Relaxed structures: NaTaO3/Sr0.5Ca0.5Sn0.25Ti0.75O3 on K0.5Ag0.5TaO3(001)

Each layer is strained to the substrate's lattice, and an alloy is one ordered cell. In a superlattice, the layers' middles were held while the interfaces relaxed.

Bulk NaTaO3, strained in its (001) plane, started from a⁻a⁻c⁺ tilts (NaTaO3), relaxed in r2SCAN:
{"group": "Pnma", "cell": {"a": 5.598, "b": 7.732, "c": 5.598}, "sites": [["Na", "4c", 0.0097, 0.75, 0.4929], ["O", "4c", 0.0051, 0.25, 0.0697], ["O", "8d", 0.2376, 0.0354, 0.7374], ["Ta", "4a", 0, 0, 0]]}

Bulk NaTaO3, strained in its (001) plane, started from a⁻a⁻c⁻ tilts (NaTaO3), relaxed in r2SCAN:
{"group": "Imma", "cell": {"a": 5.598, "b": 7.728, "c": 5.598}, "sites": [["Na", "4e", 0, 0.25, 0.4919], ["O", "4e", 0, 0.25, 0.9285], ["O", "8g", 0.25, 0.0364, 0.25], ["Ta", "4a", 0, 0, 0]]}

A superlattice of the two layers (6 Ca, 11 Na, 72 O, 3 Sn, 7 Sr, 11 Ta and 10 Ti atoms), relaxed in r2SCAN:
120
Lattice="5.598 0 0 0 5.598 0 0.0332 0.0411 46.3804" pbc="T T T"
Ta 5.592 0.071 0.032
Ti 2.82 2.913 0.038
O 4.071 1.249 0.088
O 4.24 4.072 0.244
O 2.452 2.672 1.919
O 0.359 5.59 1.932
Na 2.827 0.178 1.955
Na 0.018 2.962 1.953
O 4.32 1.507 3.623
O 4.077 4.311 3.578
Ta 2.802 2.892 3.827
Ta 0.014 0.096 3.887
O 1.505 1.276 4.143
O 1.278 4.075 4.084
Na 2.781 0.055 5.821
O 3.167 2.798 5.793
Na 0.026 2.864 5.809
O 5.207 5.564 5.8
O 1.329 1.469 7.459
O 1.47 4.268 7.459
Ta 2.799 2.799 7.732
Ta 5.598 5.598 7.732
O 4.128 1.33 8.006
O 4.269 4.129 8.006
O 0.39 0.029 9.665
Na 5.558 2.745 9.665
O 2.409 2.828 9.665
Na 2.839 5.544 9.665
O 4.128 1.33 11.325
O 4.269 4.129 11.325
Ta 2.799 2.799 11.598
Ta 5.598 5.598 11.598
O 1.329 1.469 11.872
O 1.47 4.268 11.872
Na 2.759 0.054 13.532
O 3.189 2.77 13.532
Na 0.04 2.853 13.532
O 5.208 5.569 13.532
O 1.28 1.526 15.154
O 1.521 4.329 15.231
Ta 2.772 2.711 15.46
Ta 5.58 5.522 15.452
O 4.07 1.275 15.701
O 4.332 4.081 15.741
O 0.367 0.177 17.373
Na 5.551 2.628 17.352
O 2.443 2.782 17.382
Na 2.794 5.441 17.352
O 4.364 4.065 18.977
O 4.061 1.248 19.192
Ta 5.569 5.528 19.273
Ta 2.754 2.769 19.353
O 1.603 4.393 19.41
O 1.29 1.541 19.638
O 3.1 2.966 21.238
O 5.367 5.369 21.208
Sr 2.769 0.032 21.344
Na 5.534 2.824 21.433
O 1.325 1.57 22.919
O 4.024 1.277 23.241
O 1.621 4.33 23.241
Sn 5.609 5.59 23.224
Ti 2.799 2.77 23.273
O 4.345 4.012 23.597
O 0.218 0.365 25.215
O 2.568 2.577 25.168
Ca 0.03 2.733 25.178
Sr 2.826 5.571 25.171
O 4.383 4.091 26.749
O 1.555 4.323 26.983
Ti 2.657 2.803 27.11
Ti 5.49 5.547 27.061
O 4.121 1.289 27.184
O 1.29 1.593 27.414
Sr 2.68 0.031 28.969
Ca 5.399 2.786 28.951
O 3.031 3.106 28.994
O 5.535 5.201 28.95
O 1.227 1.663 30.579
O 3.982 1.259 30.747
Ti 2.812 2.815 30.924
Sn 5.611 5.614 30.924
O 1.641 4.371 31.102
O 4.397 3.966 31.269
O 0.081 0.433 32.909
O 2.634 2.522 32.869
Ca 0.18 2.835 32.919
Sr 2.914 5.6 32.893
O 4.34 4.1 34.486
O 1.51 4.31 34.614
Ti 2.817 2.821 34.788
Ti 5.616 5.62 34.788
O 4.124 1.332 34.962
O 1.294 1.542 35.091
Sr 2.72 0.042 36.683
Ca 5.454 2.807 36.657
O 3 3.121 36.707
O 5.553 5.209 36.667
O 1.225 1.677 38.309
O 3.982 1.255 38.526
Ti 2.809 2.828 38.662
Sn 5.621 5.616 38.656
O 1.663 4.388 38.791
O 4.413 3.963 39.01
O 0.168 0.381 40.65
O 2.567 2.578 40.61
Sr 2.929 5.587 40.628
Ca 0.207 2.822 40.653
O 4.355 4.027 42.217
Ti 0.134 0.102 42.549
O 4.054 1.269 42.536
Ti 2.987 2.823 42.525
O 1.509 4.353 42.546
O 1.225 1.556 42.87
Ca 0.088 2.996 44.448
O 5.353 5.366 44.445
Sr 2.831 0.101 44.459
O 3.129 2.94 44.454
O 1.278 1.498 46.017
O 1.47 4.249 46.169
